Relaxed structures from a DFT study of the reaction CO* → C* + O* on Ru(10-15) precovered with 14.8 O per nm²

They can include metastable forms and reference structures, such as a clean host or a free molecule. Learned potentials proposed many of the starting structures, and made any amorphous part.

A slab (O20Ru80), relaxed in rev-vdW-DF2 with the first 40 atoms held:
100
Lattice="12.5651 0 0 -1.1695 10.7792 0 0 0 22.5" pbc="T T F"
Ru 6.883 0.747 6
Ru 6.591 3.442 6
Ru 6.299 6.136 6
Ru 6.006 8.831 6
Ru 0.308 0.034 6.134
Ru 0.016 2.728 6.134
Ru -0.276 5.423 6.134
Ru -0.569 8.118 6.134
Ru 4.544 1.856 6.804
Ru 4.252 4.551 6.804
Ru 3.96 7.246 6.804
Ru 3.667 9.941 6.804
Ru 10.535 1.143 6.937
Ru 10.242 3.838 6.937
Ru 9.95 6.533 6.937
Ru 9.657 9.227 6.937
Ru 2.498 0.271 7.607
Ru 2.205 2.966 7.607
Ru 1.913 5.661 7.607
Ru 1.621 8.355 7.607
Ru 8.196 2.252 7.741
Ru 7.903 4.947 7.741
Ru 7.611 7.642 7.741
Ru 7.318 10.337 7.741
Ru 0.159 1.381 8.411
Ru -0.134 4.075 8.411
Ru -0.426 6.77 8.411
Ru -0.718 9.465 8.411
Ru 6.149 0.667 8.544
Ru 5.857 3.362 8.544
Ru 5.564 6.057 8.544
Ru 5.272 8.752 8.544
Ru 10.385 2.49 9.214
Ru 10.092 5.185 9.214
Ru 9.8 7.88 9.214
Ru 9.508 10.574 9.214
Ru 3.81 1.777 9.348
Ru 3.518 4.471 9.348
Ru 3.225 7.166 9.348
Ru 2.933 9.861 9.348
Ru 8.359 0.913 10.011
Ru 8.06 3.589 9.995
Ru 7.77 6.311 10.006
Ru 7.454 8.985 9.965
Ru 1.738 0.19 10.124
Ru 1.457 2.895 10.119
Ru 0.849 8.273 10.124
Ru 1.157 5.574 10.158
Ru 5.966 1.987 10.787
Ru 5.712 4.737 10.776
Ru 5.381 7.365 10.797
Ru 5.107 10.133 10.786
Ru 11.979 1.31 10.942
Ru 11.703 3.954 10.918
Ru 11.373 6.743 10.918
Ru 11.134 9.365 10.93
Ru 4.042 0.359 11.611
Ru 3.776 3.207 11.599
Ru 3.482 5.746 11.601
Ru 3.177 8.597 11.589
Ru 9.553 2.379 11.722
Ru 9.286 5.092 11.688
Ru 9.115 7.753 11.72
Ru 8.749 10.503 11.711
Ru 7.628 0.816 12.546
Ru 7.364 3.543 12.54
Ru 1.433 1.564 12.597
Ru 7.076 6.179 12.557
Ru 0.757 6.855 12.644
Ru 6.681 8.895 12.56
Ru 0.565 9.729 12.599
Ru 1.091 4.256 12.659
O 2.772 7.12 12.916
O 3.46 1.745 12.962
O 3.127 4.419 13.087
Ru 11.389 5.31 13.071
O 8.56 9.08 13.063
O 2.549 9.798 13.095
Ru 10.924 10.73 13.216
Ru 11.78 2.592 13.261
Ru 5.359 1.949 13.649
Ru 4.699 7.304 13.62
O 10.057 2.239 13.668
Ru 5.088 4.63 13.661
Ru 11.095 7.762 13.653
Ru 4.468 10.023 13.686
O 7.316 2.163 13.962
O 7.051 4.838 14.01
O 6.641 7.49 13.968
O 0.352 8.297 13.975
O 6.401 10.247 13.999
O 1.372 0.21 14.064
O 0.963 2.838 14.067
O 0.628 5.529 14.108
O 10.47 9.425 14.442
O 10.329 6.347 14.457
O 4.57 5.949 14.942
O 5.208 0.57 14.969
O 4.914 3.249 14.962
O 4.293 8.618 14.95
